Relaxed structures from a DFT study of In at the Σ17 (410)[001] symmetric tilt grain boundary in fcc Cu

They can include metastable forms and reference structures, such as a clean host or a free molecule. Learned potentials proposed many of the starting structures, and made any amorphous part.

A periodic cell (Cu161In), relaxed in r2SCAN with the first 27 atoms held:
162
Lattice="5.3635 -7.3714 0 5.3635 7.3714 0 0 0 23.923" pbc="T T T"
Cu 3.576 -4.219 0
Cu 7.151 -4.219 0
Cu 1.788 -2.368 0
Cu 5.363 -2.368 0
Cu 8.939 -2.368 0
Cu 3.576 -0.563 0
Cu 7.151 -0.563 0
Cu 5.363 3.152 0
Cu 5.363 6.808 0
Cu 5.363 -5.794 1.153
Cu 3.576 1.577 1.153
Cu 7.151 1.577 1.153
Cu 1.788 -0.205 1.53
Cu 5.363 -0.205 1.53
Cu 8.939 -0.205 1.53
Cu 3.576 -2.046 1.851
Cu 7.151 -2.046 1.851
Cu 5.363 5.325 1.851
Cu 3.576 -2.046 22.072
Cu 7.151 -2.046 22.072
Cu 5.363 5.325 22.072
Cu 1.788 -0.205 22.393
Cu 5.363 -0.205 22.393
Cu 8.939 -0.205 22.393
Cu 5.363 -5.794 22.77
Cu 3.576 1.577 22.77
Cu 7.151 1.577 22.77
Cu 5.364 -3.661 2.188
Cu 3.576 3.71 2.189
Cu 7.151 3.71 2.189
Cu 1.788 2.007 2.728
Cu 5.364 2.006 2.728
Cu 8.94 2.007 2.727
Cu 5.365 -7.179 3.197
Cu 3.577 0.19 3.2
Cu 7.152 0.19 3.199
Cu 1.791 -1.553 3.605
Cu 5.366 -1.554 3.606
Cu 8.941 -1.553 3.605
Cu 3.578 -3.254 4.017
Cu 7.153 -3.254 4.017
Cu 5.365 4.118 4.016
Cu 5.366 -4.968 4.426
Cu 3.578 2.401 4.424
Cu 7.153 2.401 4.424
Cu 5.367 0.645 4.882
Cu 1.791 0.65 4.88
Cu 8.941 0.651 4.88
Cu 3.581 -1.104 5.341
Cu 7.156 -1.103 5.341
Cu 5.368 6.273 5.334
Cu 5.369 -2.831 5.767
Cu 3.58 4.541 5.761
Cu 7.157 4.542 5.761
Cu 3.577 -4.551 6.17
Cu 7.16 -4.552 6.171
Cu 5.369 2.814 6.166
Cu 5.369 -6.273 6.59
Cu 3.584 1.09 6.591
Cu 7.154 1.091 6.591
Cu 1.793 -0.652 7.041
Cu 8.948 -0.652 7.04
Cu 5.371 -0.662 7.052
Cu 3.579 -2.412 7.511
Cu 7.164 -2.413 7.509
Cu 5.372 4.96 7.486
Cu 5.371 -4.125 7.918
Cu 3.597 3.24 7.918
Cu 7.146 3.24 7.918
Cu 1.802 1.544 8.327
Cu 5.371 1.534 8.332
Cu 8.941 1.545 8.326
Cu 3.581 -0.204 8.732
Cu 7.165 -0.205 8.731
Cu 5.373 7.177 8.729
Cu 1.767 -2.004 9.182
Cu 5.375 -2.012 9.213
Cu 8.98 -2.004 9.179
Cu 3.544 -3.724 9.729
Cu 7.201 -3.723 9.729
Cu 5.373 3.658 9.767
Cu 5.373 -5.345 10.072
Cu 3.606 2.015 10.09
Cu 7.141 2.015 10.089
Cu 1.79 0.211 10.412
Cu 5.376 0.172 10.414
Cu 8.958 0.213 10.41
Cu 3.502 -1.565 10.782
Cu 7.252 -1.566 10.783
Cu 5.371 5.807 10.803
Cu 5.372 -6.793 11.958
In 5.375 -3.129 11.963
Cu 3.596 0.54 11.957
Cu 7.154 0.541 11.958
Cu 1.869 2.312 11.959
Cu 5.374 2.33 11.959
Cu 8.876 2.315 11.959
Cu 3.645 4.199 11.972
Cu 7.101 4.202 11.958
Cu 3.5 -1.567 13.136
Cu 7.245 -1.566 13.137
Cu 5.373 5.805 13.118
Cu 1.789 0.212 13.505
Cu 5.373 0.175 13.504
Cu 8.956 0.212 13.507
Cu 5.372 -5.348 13.847
Cu 3.605 2.015 13.827
Cu 7.141 2.013 13.829
Cu 3.544 -3.725 14.193
Cu 7.198 -3.725 14.192
Cu 5.372 3.656 14.155
Cu 1.766 -2.005 14.738
Cu 5.371 -2.011 14.709
Cu 8.978 -2.005 14.738
Cu 3.579 -0.205 15.187
Cu 7.163 -0.206 15.188
Cu 5.372 7.176 15.19
Cu 1.802 1.543 15.594
Cu 5.37 1.533 15.59
Cu 8.941 1.543 15.595
Cu 5.37 -4.126 16.002
Cu 3.596 3.237 16
Cu 7.145 3.237 16.001
Cu 3.577 -2.412 16.411
Cu 7.163 -2.412 16.411
Cu 5.37 4.959 16.433
Cu 1.792 -0.652 16.881
Cu 5.369 -0.662 16.87
Cu 8.947 -0.652 16.881
Cu 5.369 -6.275 17.33
Cu 3.583 1.089 17.329
Cu 7.154 1.089 17.33
Cu 3.577 -4.551 17.751
Cu 7.16 -4.551 17.75
Cu 5.368 2.814 17.756
Cu 5.368 -2.83 18.154
Cu 3.579 4.54 18.158
Cu 7.156 4.54 18.159
Cu 3.58 -1.103 18.581
Cu 7.155 -1.103 18.581
Cu 5.367 6.273 18.587
Cu 5.367 0.645 19.038
Cu 1.792 0.65 19.04
Cu 8.942 0.65 19.04
Cu 5.366 -4.969 19.495
Cu 3.578 2.4 19.497
Cu 7.153 2.4 19.497
Cu 3.579 -3.253 19.906
Cu 7.152 -3.253 19.906
Cu 5.365 4.119 19.907
Cu 1.79 -1.552 20.315
Cu 5.365 -1.554 20.315
Cu 8.94 -1.553 20.315
Cu 5.364 -7.18 20.725
Cu 3.577 0.19 20.723
Cu 7.152 0.19 20.723
Cu 1.789 2.007 21.195
Cu 5.364 2.006 21.194
Cu 8.94 2.007 21.195
Cu 5.364 -3.661 21.734
Cu 3.576 3.71 21.732
Cu 7.152 3.711 21.732

A periodic cell (Cu161In), relaxed in r2SCAN with the first 27 atoms held:
162
Lattice="5.3635 -7.3714 0 5.3635 7.3714 0 0 0 23.923" pbc="T T T"
Cu 3.576 -4.219 0
Cu 7.151 -4.219 0
Cu 1.788 -2.368 0
Cu 5.363 -2.368 0
Cu 8.939 -2.368 0
Cu 3.576 -0.563 0
Cu 7.151 -0.563 0
Cu 5.363 3.152 0
Cu 5.363 6.808 0
Cu 5.363 -5.794 1.153
Cu 3.576 1.577 1.153
Cu 7.151 1.577 1.153
Cu 1.788 -0.205 1.53
Cu 5.363 -0.205 1.53
Cu 8.939 -0.205 1.53
Cu 3.576 -2.046 1.851
Cu 7.151 -2.046 1.851
Cu 5.363 5.325 1.851
Cu 3.576 -2.046 22.072
Cu 7.151 -2.046 22.072
Cu 5.363 5.325 22.072
Cu 1.788 -0.205 22.393
Cu 5.363 -0.205 22.393
Cu 8.939 -0.205 22.393
Cu 5.363 -5.794 22.77
Cu 3.576 1.577 22.77
Cu 7.151 1.577 22.77
Cu 5.363 -3.662 2.186
Cu 3.576 3.709 2.186
Cu 7.151 3.71 2.185
Cu 1.788 2.006 2.726
Cu 5.364 2.005 2.726
Cu 8.939 2.005 2.725
Cu 5.365 -7.18 3.196
Cu 3.577 0.191 3.196
Cu 7.152 0.188 3.192
Cu 1.79 -1.552 3.603
Cu 5.364 -1.556 3.598
Cu 8.943 -1.556 3.598
Cu 3.573 -3.256 4.01
Cu 7.154 -3.258 4.011
Cu 5.37 4.115 4.01
Cu 5.362 -4.971 4.422
Cu 3.582 2.399 4.422
Cu 7.154 2.394 4.418
Cu 5.371 0.641 4.876
Cu 8.938 0.642 4.876
Cu 1.791 0.652 4.878
Cu 3.582 -1.103 5.332
Cu 7.157 -1.106 5.325
Cu 5.367 6.269 5.331
Cu 5.362 -2.832 5.747
Cu 3.589 4.539 5.747
Cu 7.157 4.539 5.756
Cu 3.565 -4.561 6.159
Cu 7.157 -4.551 6.16
Cu 5.385 2.81 6.159
Cu 5.355 -6.282 6.581
Cu 3.596 1.089 6.582
Cu 7.158 1.074 6.595
Cu 1.796 -0.654 7.026
Cu 5.375 -0.668 7.046
Cu 8.944 -0.668 7.046
Cu 3.578 -2.412 7.489
Cu 7.16 -2.4 7.471
Cu 5.378 4.958 7.489
Cu 5.335 -4.13 7.883
Cu 3.62 3.24 7.883
Cu 7.16 3.238 7.924
Cu 1.795 1.528 8.286
Cu 5.398 1.527 8.332
Cu 8.921 1.527 8.331
Cu 3.593 -0.202 8.719
Cu 5.366 7.168 8.719
Cu 7.161 -0.241 8.758
Cu 1.799 -1.991 9.159
Cu 5.342 -2.028 9.214
Cu 8.983 -2.03 9.214
Cu 7.161 -3.718 9.55
Cu 3.545 -3.707 9.765
Cu 5.415 3.664 9.767
Cu 5.326 -5.35 10.029
Cu 3.633 2.023 10.031
Cu 7.162 1.993 10.108
Cu 1.799 0.23 10.378
Cu 5.37 0.158 10.427
Cu 8.956 0.157 10.426
Cu 7.164 -1.671 10.799
Cu 3.511 -1.544 10.794
Cu 5.453 5.828 10.794
Cu 5.379 -6.788 11.957
In 7.161 -4.728 11.957
Cu 5.134 -3.002 11.984
Cu 7.164 0.481 11.957
Cu 3.582 0.582 11.957
Cu 5.393 2.328 11.958
Cu 8.928 2.33 11.958
Cu 7.16 4.185 11.958
Cu 3.827 4.368 11.976
Cu 7.162 -1.667 13.121
Cu 3.496 -1.54 13.129
Cu 5.46 5.83 13.129
Cu 1.796 0.24 13.541
Cu 5.367 0.16 13.489
Cu 8.956 0.159 13.49
Cu 7.161 1.991 13.808
Cu 5.322 -5.346 13.884
Cu 3.633 2.025 13.884
Cu 3.538 -3.706 14.156
Cu 5.416 3.664 14.155
Cu 7.158 -3.717 14.365
Cu 5.337 -2.027 14.703
Cu 8.982 -2.029 14.704
Cu 1.795 -1.987 14.77
Cu 3.59 -0.199 15.201
Cu 7.159 -0.239 15.161
Cu 5.364 7.172 15.202
Cu 1.795 1.533 15.637
Cu 5.397 1.527 15.588
Cu 8.92 1.527 15.589
Cu 5.333 -4.13 16.034
Cu 3.619 3.24 16.034
Cu 7.158 3.237 15.995
Cu 3.576 -2.411 16.432
Cu 7.158 -2.4 16.445
Cu 5.376 4.96 16.432
Cu 5.373 -0.666 16.875
Cu 8.941 -0.666 16.875
Cu 1.794 -0.65 16.898
Cu 5.353 -6.281 17.34
Cu 3.596 1.09 17.339
Cu 7.156 1.074 17.325
Cu 3.564 -4.56 17.762
Cu 7.156 -4.548 17.761
Cu 5.385 2.81 17.761
Cu 5.361 -2.832 18.173
Cu 3.586 4.539 18.172
Cu 7.155 4.539 18.165
Cu 3.581 -1.1 18.59
Cu 7.155 -1.105 18.595
Cu 5.366 6.272 18.59
Cu 5.372 0.641 19.045
Cu 8.937 0.642 19.045
Cu 1.791 0.653 19.043
Cu 5.361 -4.971 19.5
Cu 3.582 2.4 19.5
Cu 7.154 2.393 19.503
Cu 3.573 -3.254 19.912
Cu 7.153 -3.255 19.912
Cu 5.37 4.117 19.911
Cu 1.789 -1.551 20.317
Cu 5.364 -1.555 20.322
Cu 8.942 -1.555 20.322
Cu 5.364 -7.18 20.726
Cu 3.577 0.192 20.727
Cu 7.153 0.188 20.73
Cu 1.789 2.007 21.196
Cu 5.364 2.005 21.197
Cu 8.94 2.006 21.197
Cu 5.364 -3.662 21.735
Cu 3.577 3.709 21.735
Cu 7.152 3.711 21.736

A periodic cell (Cu162In), relaxed in r2SCAN with the first 27 atoms held:
163
Lattice="5.3635 -7.3714 0 5.3635 7.3714 0 0 0 23.923" pbc="T T T"
Cu 3.576 -4.219 0
Cu 7.151 -4.219 0
Cu 1.788 -2.368 0
Cu 5.363 -2.368 0
Cu 8.939 -2.368 0
Cu 3.576 -0.563 0
Cu 7.151 -0.563 0
Cu 5.363 3.152 0
Cu 5.363 6.808 0
Cu 5.363 -5.794 1.153
Cu 3.576 1.577 1.153
Cu 7.151 1.577 1.153
Cu 1.788 -0.205 1.53
Cu 5.363 -0.205 1.53
Cu 8.939 -0.205 1.53
Cu 3.576 -2.046 1.851
Cu 7.151 -2.046 1.851
Cu 5.363 5.325 1.851
Cu 3.576 -2.046 22.072
Cu 7.151 -2.046 22.072
Cu 5.363 5.325 22.072
Cu 1.788 -0.205 22.393
Cu 5.363 -0.205 22.393
Cu 8.939 -0.205 22.393
Cu 5.363 -5.794 22.77
Cu 3.576 1.577 22.77
Cu 7.151 1.577 22.77
Cu 5.364 -3.661 2.176
Cu 3.575 3.71 2.18
Cu 7.152 3.71 2.18
Cu 1.787 2.007 2.716
Cu 5.363 2.005 2.722
Cu 8.941 2.007 2.715
Cu 5.365 -7.184 3.188
Cu 3.578 0.187 3.193
Cu 7.151 0.187 3.193
Cu 1.795 -1.556 3.596
Cu 5.365 -1.556 3.597
Cu 8.936 -1.556 3.596
Cu 3.584 -3.258 4.002
Cu 7.146 -3.258 4.003
Cu 5.365 4.121 3.998
Cu 5.366 -4.972 4.409
Cu 3.572 2.398 4.404
Cu 7.158 2.398 4.404
Cu 1.788 0.645 4.861
Cu 5.366 0.638 4.873
Cu 8.943 0.646 4.861
Cu 3.587 -1.112 5.331
Cu 7.148 -1.111 5.331
Cu 5.368 6.264 5.313
Cu 3.565 4.534 5.738
Cu 7.172 4.534 5.738
Cu 5.368 -2.832 5.753
Cu 3.587 -4.555 6.15
Cu 5.368 2.819 6.11
Cu 7.149 -4.556 6.15
Cu 5.369 -6.28 6.569
Cu 3.573 1.08 6.559
Cu 7.163 1.082 6.56
Cu 1.789 -0.669 7.008
Cu 8.951 -0.667 7.006
Cu 5.371 -0.67 7.059
Cu 5.372 4.93 7.436
Cu 3.592 -2.417 7.511
Cu 7.149 -2.417 7.506
Cu 5.37 -4.117 7.906
Cu 3.579 3.229 7.878
Cu 7.161 3.231 7.879
Cu 5.369 1.577 8.222
Cu 1.797 1.521 8.29
Cu 8.944 1.524 8.29
Cu 3.554 -0.223 8.705
Cu 7.19 -0.223 8.705
Cu 5.372 7.147 8.696
Cu 1.73 -2.031 9.133
Cu 9.012 -2.028 9.121
Cu 5.377 -1.995 9.286
Cu 3.558 -3.757 9.696
Cu 7.188 -3.756 9.692
Cu 5.369 3.634 9.754
Cu 5.374 -5.413 10.005
Cu 3.587 2.01 10.053
Cu 7.156 2.013 10.053
Cu 5.374 0.345 10.219
Cu 1.784 0.194 10.396
Cu 8.962 0.201 10.392
Cu 3.375 -1.637 10.765
Cu 7.386 -1.64 10.772
Cu 5.363 5.8 10.799
Cu 5.372 -6.78 11.958
In 5.376 -3.554 11.968
Cu 5.376 -1.152 11.951
Cu 3.635 0.499 11.955
Cu 7.116 0.501 11.955
Cu 1.987 2.235 11.958
Cu 8.759 2.24 11.959
Cu 5.375 2.302 11.958
Cu 3.711 4.159 12.008
Cu 7.035 4.163 11.961
Cu 5.379 5.803 13.126
Cu 3.382 -1.637 13.155
Cu 7.363 -1.634 13.159
Cu 1.788 0.197 13.521
Cu 8.96 0.196 13.523
Cu 5.373 0.34 13.694
Cu 5.373 -5.42 13.916
Cu 3.59 2.01 13.862
Cu 7.157 2.006 13.865
Cu 3.556 -3.761 14.227
Cu 7.187 -3.759 14.226
Cu 5.375 3.631 14.17
Cu 5.372 -1.996 14.643
Cu 1.736 -2.032 14.791
Cu 9.012 -2.033 14.788
Cu 3.555 -0.222 15.216
Cu 7.188 -0.223 15.217
Cu 5.374 7.144 15.224
Cu 1.799 1.52 15.63
Cu 8.945 1.519 15.632
Cu 5.37 1.572 15.696
Cu 5.372 -4.121 16.015
Cu 3.58 3.227 16.04
Cu 7.161 3.226 16.041
Cu 3.592 -2.418 16.414
Cu 7.151 -2.418 16.413
Cu 5.371 4.928 16.481
Cu 1.789 -0.669 16.915
Cu 5.37 -0.671 16.865
Cu 8.952 -0.67 16.913
Cu 5.37 -6.283 17.352
Cu 3.574 1.079 17.362
Cu 7.164 1.079 17.362
Cu 3.588 -4.556 17.772
Cu 7.151 -4.556 17.771
Cu 5.369 2.818 17.809
Cu 5.368 -2.833 18.167
Cu 3.566 4.532 18.182
Cu 7.171 4.532 18.182
Cu 3.587 -1.111 18.592
Cu 7.15 -1.111 18.591
Cu 5.368 6.263 18.607
Cu 5.367 0.637 19.048
Cu 1.789 0.644 19.06
Cu 8.945 0.644 19.059
Cu 5.366 -4.973 19.513
Cu 3.573 2.397 19.517
Cu 7.159 2.397 19.517
Cu 3.585 -3.258 19.92
Cu 7.147 -3.257 19.92
Cu 5.366 4.12 19.925
Cu 1.794 -1.556 20.324
Cu 5.366 -1.556 20.324
Cu 8.936 -1.557 20.325
Cu 5.364 -7.185 20.735
Cu 3.579 0.187 20.73
Cu 7.151 0.187 20.73
Cu 1.788 2.008 21.206
Cu 5.365 2.005 21.2
Cu 8.941 2.007 21.206
Cu 5.364 -3.661 21.745
Cu 3.576 3.71 21.741
Cu 7.152 3.711 21.741

A periodic cell (Cu161In), relaxed in r2SCAN with the first 27 atoms held:
162
Lattice="5.3635 -7.3714 0 5.3635 7.3714 0 0 0 23.923" pbc="T T T"
Cu 3.576 -4.219 0
Cu 7.151 -4.219 0
Cu 1.788 -2.368 0
Cu 5.363 -2.368 0
Cu 8.939 -2.368 0
Cu 3.576 -0.563 0
Cu 7.151 -0.563 0
Cu 5.363 3.152 0
Cu 5.363 6.808 0
Cu 5.363 -5.794 1.153
Cu 3.576 1.577 1.153
Cu 7.151 1.577 1.153
Cu 1.788 -0.205 1.53
Cu 5.363 -0.205 1.53
Cu 8.939 -0.205 1.53
Cu 3.576 -2.046 1.851
Cu 7.151 -2.046 1.851
Cu 5.363 5.325 1.851
Cu 3.576 -2.046 22.072
Cu 7.151 -2.046 22.072
Cu 5.363 5.325 22.072
Cu 1.788 -0.205 22.393
Cu 5.363 -0.205 22.393
Cu 8.939 -0.205 22.393
Cu 5.363 -5.794 22.77
Cu 3.576 1.577 22.77
Cu 7.151 1.577 22.77
Cu 5.367 -3.664 2.183
Cu 3.573 3.707 2.183
Cu 7.151 3.707 2.18
Cu 1.788 2.001 2.726
Cu 5.361 2.002 2.718
Cu 8.943 2.002 2.717
Cu 5.367 -7.188 3.192
Cu 3.574 0.184 3.192
Cu 7.153 0.18 3.188
Cu 1.79 -1.563 3.595
Cu 5.364 -1.564 3.597
Cu 8.943 -1.564 3.597
Cu 3.578 -3.268 4.001
Cu 7.153 -3.265 4.014
Cu 5.366 4.103 4.002
Cu 5.366 -4.983 4.419
Cu 3.577 2.388 4.419
Cu 7.154 2.381 4.402
Cu 1.791 0.631 4.875
Cu 5.366 0.633 4.861
Cu 8.943 0.634 4.861
Cu 3.574 -1.121 5.322
Cu 7.156 -1.115 5.319
Cu 5.374 6.25 5.322
Cu 5.357 -2.846 5.747
Cu 3.592 4.524 5.747
Cu 7.157 4.513 5.737
Cu 3.568 -4.58 6.145
Cu 5.382 2.791 6.145
Cu 7.156 -4.578 6.159
Cu 5.364 -6.313 6.574
Cu 3.586 1.059 6.574
Cu 7.157 1.071 6.575
Cu 1.795 -0.699 7.039
Cu 5.364 -0.668 7.016
Cu 8.953 -0.669 7.015
Cu 7.159 -2.427 7.447
Cu 3.554 -2.438 7.48
Cu 5.402 4.932 7.479
Cu 5.339 -4.171 7.87
Cu 3.616 3.2 7.87
Cu 7.16 3.221 7.914
Cu 1.795 1.456 8.288
Cu 5.379 1.517 8.314
Cu 8.939 1.517 8.313
Cu 3.584 -0.237 8.737
Cu 7.161 -0.219 8.718
Cu 5.375 7.133 8.736
Cu 5.339 -2.031 9.106
Cu 8.985 -2.032 9.104
Cu 1.799 -2.037 9.252
Cu 7.159 -3.848 9.522
Cu 3.587 -3.737 9.739
Cu 5.372 3.634 9.739
Cu 5.369 -5.368 10.066
Cu 3.588 2.006 10.067
Cu 7.162 2.023 10.096
Cu 1.798 0.171 10.432
Cu 5.367 0.218 10.403
Cu 8.957 0.218 10.403
Cu 3.653 -1.606 10.82
Cu 5.31 5.764 10.818
In 7.163 -1.808 10.931
Cu 1.795 2.42 11.918
Cu 7.163 4.218 11.86
Cu 5.375 -6.798 11.958
Cu 3.584 0.574 11.957
Cu 7.162 0.568 11.983
Cu 5.388 2.356 11.962
Cu 8.934 2.356 11.962
Cu 5.262 -3.202 12.344
Cu 3.694 4.167 12.342
Cu 3.504 -1.55 13.137
Cu 5.454 5.819 13.135
Cu 7.16 -1.515 13.337
Cu 5.354 0.213 13.527
Cu 8.966 0.211 13.527
Cu 1.796 0.257 13.509
Cu 5.359 -5.333 13.839
Cu 3.597 2.039 13.839
Cu 7.16 2.015 13.849
Cu 3.54 -3.708 14.193
Cu 7.159 -3.723 14.199
Cu 5.415 3.663 14.192
Cu 1.796 -1.977 14.778
Cu 5.304 -1.996 14.753
Cu 9.015 -1.997 14.752
Cu 3.567 -0.179 15.204
Cu 5.386 7.192 15.203
Cu 7.158 -0.143 15.258
Cu 1.795 1.559 15.61
Cu 5.362 1.557 15.614
Cu 8.954 1.556 15.614
Cu 5.365 -4.116 16.012
Cu 7.158 3.244 16.017
Cu 3.587 3.255 16.011
Cu 7.158 -2.387 16.399
Cu 3.567 -2.402 16.453
Cu 5.384 4.968 16.453
Cu 1.793 -0.636 16.909
Cu 5.356 -0.641 16.894
Cu 8.957 -0.642 16.893
Cu 5.373 -6.264 17.347
Cu 3.576 1.108 17.347
Cu 7.156 1.113 17.367
Cu 3.584 -4.543 17.769
Cu 7.156 -4.533 17.756
Cu 5.365 2.828 17.769
Cu 5.371 -2.819 18.162
Cu 7.155 4.544 18.179
Cu 3.575 4.552 18.161
Cu 3.578 -1.09 18.601
Cu 7.155 -1.093 18.584
Cu 5.368 6.28 18.6
Cu 1.791 0.664 19.057
Cu 5.363 0.657 19.055
Cu 8.946 0.657 19.054
Cu 5.368 -4.96 19.508
Cu 3.575 2.412 19.508
Cu 7.153 2.412 19.515
Cu 3.582 -3.247 19.914
Cu 7.153 -3.246 19.911
Cu 5.36 4.125 19.914
Cu 1.789 -1.549 20.323
Cu 5.367 -1.548 20.319
Cu 8.938 -1.549 20.319
Cu 5.365 -7.175 20.732
Cu 3.576 0.196 20.733
Cu 7.153 0.195 20.727
Cu 1.788 2.015 21.205
Cu 5.363 2.014 21.202
Cu 8.941 2.014 21.202
Cu 5.365 -3.657 21.74
Cu 3.575 3.714 21.74
Cu 7.152 3.714 21.74

A periodic cell (Cu161In), relaxed in r2SCAN with the first 27 atoms held:
162
Lattice="5.3635 -7.3714 0 5.3635 7.3714 0 0 0 23.923" pbc="T T T"
Cu 3.576 -4.219 0
Cu 7.151 -4.219 0
Cu 1.788 -2.368 0
Cu 5.363 -2.368 0
Cu 8.939 -2.368 0
Cu 3.576 -0.563 0
Cu 7.151 -0.563 0
Cu 5.363 3.152 0
Cu 5.363 6.808 0
Cu 5.363 -5.794 1.153
Cu 3.576 1.577 1.153
Cu 7.151 1.577 1.153
Cu 1.788 -0.205 1.53
Cu 5.363 -0.205 1.53
Cu 8.939 -0.205 1.53
Cu 3.576 -2.046 1.851
Cu 7.151 -2.046 1.851
Cu 5.363 5.325 1.851
Cu 3.576 -2.046 22.072
Cu 7.151 -2.046 22.072
Cu 5.363 5.325 22.072
Cu 1.788 -0.205 22.393
Cu 5.363 -0.205 22.393
Cu 8.939 -0.205 22.393
Cu 5.363 -5.794 22.77
Cu 3.576 1.577 22.77
Cu 7.151 1.577 22.77
Cu 5.366 -3.662 2.188
Cu 3.574 3.71 2.188
Cu 7.151 3.71 2.183
Cu 1.788 2.005 2.729
Cu 5.361 2.008 2.722
Cu 8.942 2.008 2.721
Cu 5.368 -7.181 3.195
Cu 3.574 0.19 3.195
Cu 7.153 0.19 3.192
Cu 1.79 -1.557 3.599
Cu 5.364 -1.556 3.601
Cu 8.945 -1.556 3.602
Cu 3.577 -3.258 4.011
Cu 7.153 -3.257 4.016
Cu 5.366 4.113 4.011
Cu 5.367 -4.973 4.425
Cu 3.577 2.398 4.425
Cu 7.154 2.398 4.411
Cu 1.791 0.644 4.883
Cu 5.362 0.648 4.867
Cu 8.947 0.649 4.867
Cu 3.573 -1.106 5.331
Cu 7.156 -1.1 5.319
Cu 5.375 6.264 5.331
Cu 5.361 -2.834 5.757
Cu 3.588 4.536 5.757
Cu 7.157 4.533 5.755
Cu 3.575 -4.561 6.159
Cu 7.156 -4.56 6.171
Cu 5.375 2.81 6.158
Cu 5.37 -6.289 6.591
Cu 3.581 1.083 6.591
Cu 7.157 1.091 6.572
Cu 8.952 -0.65 7.016
Cu 5.365 -0.649 7.016
Cu 1.795 -0.678 7.052
Cu 3.571 -2.417 7.499
Cu 7.159 -2.394 7.458
Cu 5.384 4.954 7.499
Cu 5.346 -4.139 7.904
Cu 3.608 3.234 7.904
Cu 7.159 3.241 7.92
Cu 1.795 1.49 8.32
Cu 5.386 1.531 8.318
Cu 8.932 1.53 8.319
Cu 3.581 -0.225 8.743
Cu 7.161 -0.182 8.716
Cu 5.377 7.146 8.743
Cu 5.358 -1.937 9.154
Cu 8.964 -1.937 9.155
Cu 1.798 -2.032 9.252
Cu 3.608 -3.717 9.744
Cu 5.35 3.654 9.745
In 7.16 -3.711 9.914
Cu 5.303 -5.446 10.081
Cu 3.655 1.927 10.08
Cu 7.162 2.064 10.107
Cu 5.392 0.223 10.435
Cu 8.933 0.221 10.437
Cu 1.798 0.162 10.458
Cu 3.637 -1.598 10.823
Cu 7.161 -1.428 10.842
Cu 5.325 5.774 10.823
Cu 7.16 4.218 11.887
Cu 5.359 -6.84 11.992
Cu 3.601 0.532 11.991
Cu 7.162 0.636 12
Cu 5.357 2.387 11.979
Cu 8.963 2.387 11.98
Cu 1.797 2.267 12.098
Cu 5.375 -3.159 12.224
Cu 3.581 4.215 12.221
Cu 3.556 -1.598 13.138
Cu 5.402 5.772 13.137
Cu 7.161 -1.55 13.151
Cu 1.798 0.167 13.525
Cu 5.379 0.199 13.522
Cu 8.941 0.199 13.522
Cu 5.362 -5.356 13.858
Cu 3.595 2.016 13.857
Cu 7.16 2.056 13.862
Cu 3.588 -3.722 14.198
Cu 7.159 -3.712 14.201
Cu 5.367 3.649 14.197
Cu 1.796 -2.024 14.746
Cu 5.366 -2.01 14.721
Cu 8.954 -2.01 14.721
Cu 3.586 -0.208 15.194
Cu 7.159 -0.194 15.205
Cu 5.368 7.163 15.193
Cu 1.796 1.537 15.599
Cu 5.372 1.539 15.609
Cu 8.945 1.54 15.609
Cu 5.372 -4.129 16.015
Cu 3.581 3.242 16.014
Cu 7.158 3.241 16.023
Cu 3.586 -2.413 16.43
Cu 7.158 -2.406 16.422
Cu 5.367 4.958 16.43
Cu 1.793 -0.658 16.882
Cu 5.369 -0.659 16.882
Cu 8.946 -0.659 16.882
Cu 5.37 -6.282 17.334
Cu 3.58 1.089 17.334
Cu 7.156 1.09 17.344
Cu 3.582 -4.553 17.763
Cu 7.156 -4.553 17.756
Cu 5.366 2.818 17.763
Cu 5.37 -2.831 18.165
Cu 3.577 4.54 18.165
Cu 7.155 4.541 18.169
Cu 3.579 -1.101 18.589
Cu 7.155 -1.102 18.589
Cu 5.367 6.27 18.589
Cu 1.791 0.647 19.044
Cu 5.365 0.647 19.044
Cu 8.944 0.647 19.044
Cu 5.367 -4.971 19.501
Cu 3.576 2.4 19.501
Cu 7.153 2.401 19.503
Cu 3.579 -3.253 19.911
Cu 7.153 -3.255 19.911
Cu 5.364 4.118 19.911
Cu 1.789 -1.553 20.32
Cu 5.366 -1.553 20.319
Cu 8.94 -1.553 20.318
Cu 5.365 -7.181 20.727
Cu 3.576 0.19 20.727
Cu 7.153 0.191 20.727
Cu 1.789 2.006 21.198
Cu 5.364 2.006 21.195
Cu 8.941 2.007 21.196
Cu 5.365 -3.661 21.737
Cu 3.576 3.711 21.736
Cu 7.152 3.711 21.735
